Relaxed structures from a DFT study of a free-standing (001) film of 6 cation layers cut from polar orthorhombic (Pca21) ZrO2; polar axis c, with 1 × (O²⁻ added on the positive face and O²⁻ taken off on the negative face) per 27 Å² cell, faces named by its polarization as cut

They can include metastable forms, forms that only their symmetry keeps from distorting, and reference structures, such as a clean host or a free molecule. Many lattices were held, and may come from another functional. Learned potentials proposed many of the starting structures, and made any amorphous part.

A film (24 O and 12 Zr atoms), relaxed in r2SCAN+rVV10:
36
Lattice="5.0622 0 0 0 5.2732 0 0 0 29.1" pbc="T T F"
O 2.078 1.063 7.024
O 4.911 3.619 7.528
Zr 3.273 2.373 7.97
Zr 0.982 5.123 8.247
O 4.467 1.01 8.714
O 2.525 3.963 9.137
O 2.101 1.423 9.567
O 0.301 4.502 10.381
Zr 3.586 0.238 10.582
Zr 1.346 2.821 10.915
O 4.656 1.868 11.265
O 2.847 3.979 11.883
O 2.366 1.26 12.062
O 0.689 3.269 13.137
Zr 3.923 2.392 13.276
Zr 1.579 5.128 13.358
O 4.75 0.507 13.595
O 2.934 3.969 14.55
O 2.454 1.333 14.55
O 4.75 2.161 15.509
Zr 1.579 2.811 15.743
Zr 3.925 0.273 15.824
O 0.691 4.673 15.964
O 2.369 1.409 17.038
O 2.85 3.966 17.215
O 4.658 0.801 17.839
Zr 1.35 5.123 18.186
Zr 3.59 2.436 18.516
O 0.307 3.44 18.712
O 2.102 1.255 19.534
O 2.527 3.991 19.959
O 4.466 1.674 20.388
Zr 0.985 2.832 20.85
Zr 3.273 0.311 21.129
O 4.914 4.338 21.562
O 2.08 1.621 22.076

A film (24 O and 12 Zr atoms), relaxed in r2SCAN+rVV10:
36
Lattice="5.0622 0 0 0 5.2732 0 0 0 29.4" pbc="T T F"
O 3.671 3.409 7.01
O 4.692 0.629 7.486
Zr 2.896 4.897 7.954
Zr 4.717 2.378 8.356
O 1.361 3.547 8.579
O 3.029 1.299 9.365
O 3.687 4.002 9.618
O 0.351 1.785 10.313
Zr 2.051 2.889 10.559
Zr 4.248 0.272 11.019
O 0.904 4.442 11.277
O 2.694 1.415 11.997
O 3.2 3.953 12.216
O 4.983 0.891 12.941
Zr 1.647 5.08 13.213
Zr 3.832 2.453 13.622
O 0.503 3.53 13.903
O 2.291 1.302 14.613
O 2.792 4.027 14.865
O 4.589 1.805 15.545
Zr 1.236 2.896 15.851
Zr 3.437 0.271 16.246
O 0.09 4.432 16.555
O 1.908 1.417 17.223
O 2.384 3.973 17.545
O 4.224 0.956 18.137
Zr 0.821 5.083 18.511
Zr 3.048 2.447 18.872
O 4.735 3.583 19.242
O 1.587 1.269 19.808
O 1.969 3.991 20.309
O 3.956 1.63 20.724
Zr 0.403 2.863 21.228
Zr 2.733 0.3 21.469
O 4.32 4.303 22.016
O 1.527 1.593 22.39
